Relaxed surfaces of Zn3MoO6 (P-421m)

Miller indices refer to the conventional cell with roughly a = 4.6 Å, c = 13.0 Å. A slab's termination, or an adsorbate's site, needn't be the most stable one. Unless it was free, the lattice is the bulk crystal's, which may come from another functional.

A (001) slab (2 Mo, 12 O and 6 Zn atoms), relaxed in r2SCAN+rVV10:
20
Lattice="4.6192 0 0 0 4.6192 0 0 0 24.288" pbc="T T F"
O 3.299 0.989 6.72
O 1.321 3.63 6.72
Mo 2.31 0 7.664
O 1.278 1.031 8.877
O 3.341 3.588 8.877
Zn 0 0 9.935
Zn 2.31 2.31 9.935
O 3.485 1.175 11.042
O 1.134 3.444 11.042
Zn 2.31 0 12.109
Zn 0 2.31 12.179
O 1.175 1.134 13.246
O 3.444 3.485 13.246
Zn 0 0 14.353
Zn 2.31 2.31 14.353
O 3.588 1.278 15.411
O 1.031 3.341 15.411
Mo 0 2.31 16.624
O 0.989 1.321 17.568
O 3.63 3.299 17.568
